Relaxed surfaces of Te8Be7Sn (P3m1)

Miller indices refer to the conventional cell with roughly a = 4.0 Å, c = 27.0 Å. A slab's termination, or an adsorbate's site, needn't be the most stable one. Unless it was free, the lattice is the bulk crystal's, which may come from another functional.

A (0 1 -1 11) slab (42 Be, 6 Sn and 48 Te atoms), relaxed in r2SCAN+rVV10 with the first 32 atoms held:
96
Lattice="4.0245 0 0 -2.0122 46.9674 0 0 0 25.1318" pbc="T T F"
Te 0 5.74 11.167
Be 2.012 10.001 11.18
Te 0 11.399 11.214
Be 2.012 15.662 11.225
Te 0 17.069 11.248
Be 2.012 21.329 11.261
Te 0 22.736 11.284
Be 2.012 26.997 11.297
Te 0 28.403 11.32
Be 2.012 32.664 11.333
Te 0 34.071 11.357
Be 2.012 38.332 11.369
Te 0 39.738 11.393
Be 2.012 43.996 11.409
Te 0 45.427 11.398
Sn 2.012 3.761 11.952
Te 2.012 8.585 13.18
Be 0 12.846 13.193
Te 2.012 14.244 13.228
Be 0 18.507 13.238
Te 2.012 19.914 13.261
Be 0 24.174 13.274
Te 2.012 25.581 13.298
Be 0 29.842 13.31
Te 2.012 31.248 13.334
Be 0 35.509 13.346
Te 0 1.305 13.412
Te 2.012 36.916 13.37
Be 0 41.177 13.382
Te 2.012 42.583 13.406
Be 0 46.841 13.423
Sn 0 6.606 13.965
Te 0 11.505 7.101
Te 0 17.171 7.13
Te 2.012 46.31 7.113
Te 0 5.693 7.178
Te 0 22.84 7.166
Te 0 28.507 7.202
Te 0 34.175 7.238
Sn 0 44.204 7.212
Te 0 39.87 7.288
Be 2.012 10.387 7.709
Be 2.012 16.056 7.733
Be 2.012 21.724 7.767
Be 2.012 27.391 7.803
Be 2.012 33.059 7.84
Be 2.012 4.591 7.853
Be 2.012 38.754 7.889
Be 0 7.132 9.127
Te 2.012 2.629 9.163
Te 2.012 8.544 9.214
Be 0 12.814 9.175
Te 2.012 14.219 9.245
Be 0 18.478 9.215
Te 2.012 19.886 9.276
Be 0 24.146 9.25
Te 2.012 25.554 9.312
Be 0 29.813 9.286
Te 2.012 31.221 9.348
Be 0 35.486 9.321
Te 2.012 36.896 9.378
Be 0 41.156 9.391
Te 2.012 42.615 9.413
Sn 0 0.51 9.811
Te 0 17.06 15.195
Te 0 11.597 15.255
Be 2.012 15.66 15.25
Be 2.012 21.304 15.31
Te 0 22.711 15.257
Be 2.012 26.973 15.346
Te 0 28.379 15.292
Te 0 34.046 15.328
Te 2.012 4.09 15.436
Be 2.012 32.641 15.383
Be 2.012 38.308 15.419
Te 0 39.712 15.364
Te 0 45.374 15.401
Be 0 2.643 15.498
Be 2.012 43.968 15.455
Sn 2.012 9.559 15.985
Be 0 18.862 16.748
Be 0 24.527 16.791
Be 0 30.195 16.827
Be 2.012 0.215 16.936
Be 2.012 5.922 16.916
Be 0 35.861 16.863
Be 0 41.526 16.901
Te 0 7.093 17.435
Te 2.012 19.963 17.375
Te 2.012 25.635 17.409
Te 2.012 31.302 17.446
Te 2.012 14.757 17.51
Te 2.012 36.968 17.482
Te 2.012 42.632 17.522
Te 0 1.324 17.566
Sn 0 12.762 17.932

A (11-20) slab (42 Be, 6 Sn and 48 Te atoms), relaxed in r2SCAN+rVV10:
96
Lattice="6.9706 0 0 0 27.1312 0 0 0 24.3412" pbc="T T F"
Te 0.212 0.068 6.534
Sn 4.855 25.514 6.869
Te 2.422 3.258 7.014
Te 6.875 19.542 7.042
Te 2.153 22.901 7.045
Te 4.714 6.513 7.057
Te 0.024 9.787 7.069
Te 2.303 13.053 7.074
Te 4.58 16.313 7.069
Be 0.369 2.195 7.606
Be 0.139 21.815 7.646
Be 2.644 5.534 7.676
Be 4.932 8.795 7.692
Be 0.237 12.069 7.698
Be 2.516 15.335 7.7
Be 4.801 18.594 7.692
Sn 1.19 25.328 8.711
Te 3.588 27.094 8.898
Be 3.515 2.476 9.046
Be 5.807 5.725 9.106
Be 1.115 9.022 9.129
Be 3.398 12.296 9.135
Be 5.677 15.58 9.138
Be 0.998 18.853 9.126
Be 3.262 22.136 9.076
Te 5.59 23.018 9.058
Te 5.843 3.252 9.161
Te 1.143 6.565 9.197
Te 3.429 9.837 9.207
Te 5.707 13.119 9.211
Te 1.02 16.395 9.211
Te 3.313 19.677 9.196
Te 0.131 0.108 11.011
Te 2.374 3.268 11.117
Te 6.805 19.705 11.14
Te 2.16 23.002 11.144
Be 0.031 2.518 11.214
Be 2.343 5.73 11.182
Te 4.665 6.529 11.156
Be 4.622 8.998 11.198
Te 6.936 9.822 11.163
Be 6.899 12.287 11.203
Te 2.244 13.108 11.163
Be 2.21 15.574 11.205
Te 4.524 16.405 11.166
Be 4.489 18.88 11.206
Be 6.816 22.176 11.191
Sn 4.712 25.595 11.207
Be 3.517 2.518 13.127
Be 1.137 8.998 13.143
Be 3.414 12.287 13.139
Be 5.696 15.574 13.137
Be 1.004 18.88 13.136
Sn 1.227 25.595 13.134
Te 5.86 3.268 13.225
Be 5.828 5.73 13.159
Te 1.179 6.529 13.185
Te 3.451 9.822 13.178
Te 5.73 13.108 13.178
Te 1.039 16.405 13.176
Te 3.32 19.705 13.201
Be 3.331 22.176 13.151
Te 5.645 23.002 13.198
Te 3.617 0.108 13.331
Te 4.628 6.565 15.145
Te 6.914 9.837 15.134
Te 2.222 13.119 15.13
Te 4.505 16.395 15.13
Te 6.798 19.677 15.145
Te 2.358 3.252 15.181
Be 2.322 5.725 15.236
Be 4.601 9.022 15.212
Be 6.883 12.296 15.206
Be 2.191 15.58 15.203
Be 4.484 18.853 15.215
Be 0.03 2.476 15.295
Be 6.747 22.136 15.265
Te 2.104 23.018 15.284
Te 0.102 27.094 15.444
Sn 4.676 25.328 15.63
Be 1.447 8.795 16.65
Be 3.723 12.069 16.643
Be 6.001 15.335 16.641
Be 1.315 18.594 16.649
Be 3.854 2.195 16.736
Be 6.129 5.534 16.665
Be 3.624 21.815 16.696
Te 5.908 3.258 17.327
Te 1.229 6.513 17.284
Te 3.509 9.787 17.272
Te 5.788 13.053 17.267
Te 1.095 16.313 17.272
Te 3.39 19.542 17.299
Te 5.638 22.901 17.296
Sn 1.369 25.514 17.472
Te 3.697 0.068 17.808

A (11-21) slab (42 Be, 6 Sn and 48 Te atoms), relaxed in r2SCAN+rVV10 with the first 36 atoms held:
96
Lattice="6.9706 0 0 3.4853 27.2057 0 0 0 26.1273" pbc="T T F"
Be 3.485 21.481 10.899
Te 5.809 22.315 10.96
Sn 8.132 24.918 11.153
Te 3.485 26.697 11.285
Be 6.971 1.935 11.467
Te 2.324 2.713 11.524
Be 2.324 5.16 11.706
Te 4.647 5.951 11.765
Be 4.647 8.395 11.946
Te 6.971 9.187 12.005
Be 6.971 11.631 12.186
Te 2.324 12.422 12.244
Be 2.324 14.866 12.426
Te 4.647 15.657 12.484
Be 4.647 18.102 12.666
Te 6.971 18.892 12.724
Be 6.971 21.332 12.905
Te 9.294 22.166 12.967
Sn 4.647 24.769 13.16
Te 6.971 26.548 13.292
Be 3.485 1.787 13.473
Te 5.809 2.564 13.531
Be 5.809 5.011 13.713
Te 1.162 5.802 13.771
Be 1.162 8.247 13.953
Te 3.485 9.038 14.011
Be 3.485 11.482 14.193
Te 5.809 12.273 14.251
Be 5.809 14.717 14.432
Te 8.132 15.509 14.491
Be 8.132 17.953 14.672
Te 3.485 18.744 14.731
Be 3.485 21.184 14.912
Te 5.809 22.017 14.974
Sn 8.132 24.62 15.167
Te 3.485 26.399 15.299
Te 3.549 26.955 6.798
Sn 8.223 25.161 7.109
Te 2.371 2.921 7.395
Te 4.696 6.177 7.647
Be 0.285 1.871 7.896
Te 7.024 9.427 7.886
Te 2.38 12.672 8.128
Be 2.615 5.165 8.188
Be 4.947 8.412 8.433
Te 4.71 15.905 8.364
Te 7.048 19.138 8.57
Be 7.273 11.657 8.673
Te 9.241 22.6 8.78
Be 2.628 14.899 8.913
Sn 4.606 25.259 8.982
Be 4.963 18.137 9.129
Te 7.046 26.83 9.152
Be 7.241 21.375 9.334
Be 3.47 2.1 9.421
Te 5.8 2.836 9.518
Be 5.785 5.302 9.666
Te 1.131 6.101 9.781
Be 1.134 8.549 9.908
Te 3.456 9.342 10.024
Be 3.459 11.787 10.15
Te 5.781 12.581 10.266
Be 5.784 15.023 10.392
Te 8.105 15.824 10.506
Be 8.099 18.268 10.619
Te 3.45 19.068 10.702
Be 6.937 1.59 15.472
Te 2.319 2.327 15.54
Be 2.304 4.791 15.754
Te 4.612 5.634 15.75
Be 4.616 8.073 15.991
Te 6.937 8.885 15.989
Be 6.943 11.322 16.232
Te 2.292 12.128 16.228
Be 2.299 14.564 16.472
Te 4.619 15.366 16.465
Be 4.629 17.801 16.714
Te 6.947 18.604 16.705
Te 9.264 21.903 16.931
Be 3.811 1.041 16.96
Be 6.974 21.041 16.953
Be 6.097 4.441 17.176
Be 1.457 7.711 17.421
Sn 4.858 24.171 17.401
Te 5.859 2.116 17.609
Be 3.784 10.97 17.666
Te 7.226 25.964 17.679
Te 1.204 5.388 17.861
Be 6.113 14.215 17.905
Te 3.531 8.649 18.112
Be 8.446 17.453 18.138
Be 3.801 20.682 18.315
Te 5.86 11.895 18.355
Te 8.189 15.134 18.595
Te 3.547 18.373 18.83
Te 5.817 21.76 18.954

A (11-22) slab (42 Be, 6 Sn and 48 Te atoms), relaxed in r2SCAN+rVV10 with the first 41 atoms held:
96
Lattice="6.9706 0 0 0 27.428 0 0 0 27.8302" pbc="T T F"
Te 3.485 26.038 11.383
Be 3.485 1.034 11.742
Be 2.324 14.155 11.654
Te 4.647 14.94 11.771
Te 5.809 1.805 11.857
Be 4.647 17.365 12.13
Be 5.809 4.232 12.217
Te 0 18.149 12.247
Te 1.162 5.017 12.333
Be 0 20.569 12.606
Be 1.162 7.442 12.693
Te 2.324 21.396 12.728
Te 3.485 8.226 12.809
Sn 4.647 23.978 13.111
Be 3.485 10.651 13.169
Te 5.809 11.436 13.285
Te 0 25.743 13.373
Be 5.809 13.86 13.645
Be 0 0.739 13.733
Te 2.324 1.51 13.847
Te 1.162 14.645 13.761
Be 1.162 17.07 14.121
Be 2.324 3.937 14.207
Te 3.485 17.854 14.237
Te 4.647 4.722 14.324
Be 3.485 20.274 14.596
Be 4.647 7.146 14.683
Te 5.809 21.1 14.719
Te 0 7.931 14.8
Sn 1.162 23.683 15.102
Be 0 10.355 15.159
Te 2.324 11.14 15.276
Te 3.485 25.447 15.364
Be 2.324 13.565 15.635
Be 3.485 0.443 15.723
Te 5.809 1.215 15.838
Te 4.647 14.349 15.752
Be 4.647 16.774 16.111
Be 5.809 3.641 16.198
Te 0 17.558 16.228
Te 1.162 4.427 16.314
Te 3.567 26.968 6.791
Sn 1.519 25.025 7.29
Te 5.898 2.445 7.75
Be 3.793 1.438 8.156
Te 1.253 5.595 8.253
Be 6.139 4.586 8.727
Te 3.565 8.793 8.723
Sn 4.293 24.879 8.854
Be 1.491 7.757 9.203
Te 5.893 11.985 9.19
Te 6.894 26.375 9.233
Be 6.928 1.389 9.693
Be 3.812 10.956 9.671
Te 1.268 15.184 9.676
Te 2.307 2.095 9.885
Be 6.154 14.15 10.128
Te 3.597 18.402 10.146
Be 2.306 4.544 10.201
Te 4.625 5.334 10.383
Be 1.514 17.357 10.606
Be 4.627 7.763 10.679
Te 5.835 21.781 10.708
Te 6.951 8.537 10.853
Sn 1.091 24.286 11
Be 3.819 20.568 11.091
Be 6.953 10.965 11.154
Te 2.307 11.737 11.328
Be 0.016 20.029 16.57
Te 2.337 20.933 16.628
Be 1.147 6.85 16.709
Te 3.466 7.656 16.764
Be 3.471 10.073 17.185
Te 5.791 10.876 17.241
Be 0.328 27.271 17.159
Be 2.65 3.151 17.649
Be 5.797 13.295 17.663
Te 1.144 14.101 17.719
Te 0.171 24.939 17.662
Sn 4.47 23.714 17.764
Te 2.399 0.799 17.893
Be 4.963 6.398 18.111
Be 1.147 16.528 18.137
Te 3.447 17.361 18.161
Te 4.73 4.044 18.372
Be 3.469 19.812 18.548
Be 0.319 9.628 18.591
Te 5.751 20.725 18.555
Te 0.067 7.276 18.866
Be 2.644 12.855 19.064
Te 2.396 10.5 19.342
Be 4.938 16.112 19.505
Te 4.711 13.751 19.807
Be 0.293 19.382 19.871
Te 0.019 17.03 20.245
Te 2.266 20.419 20.51
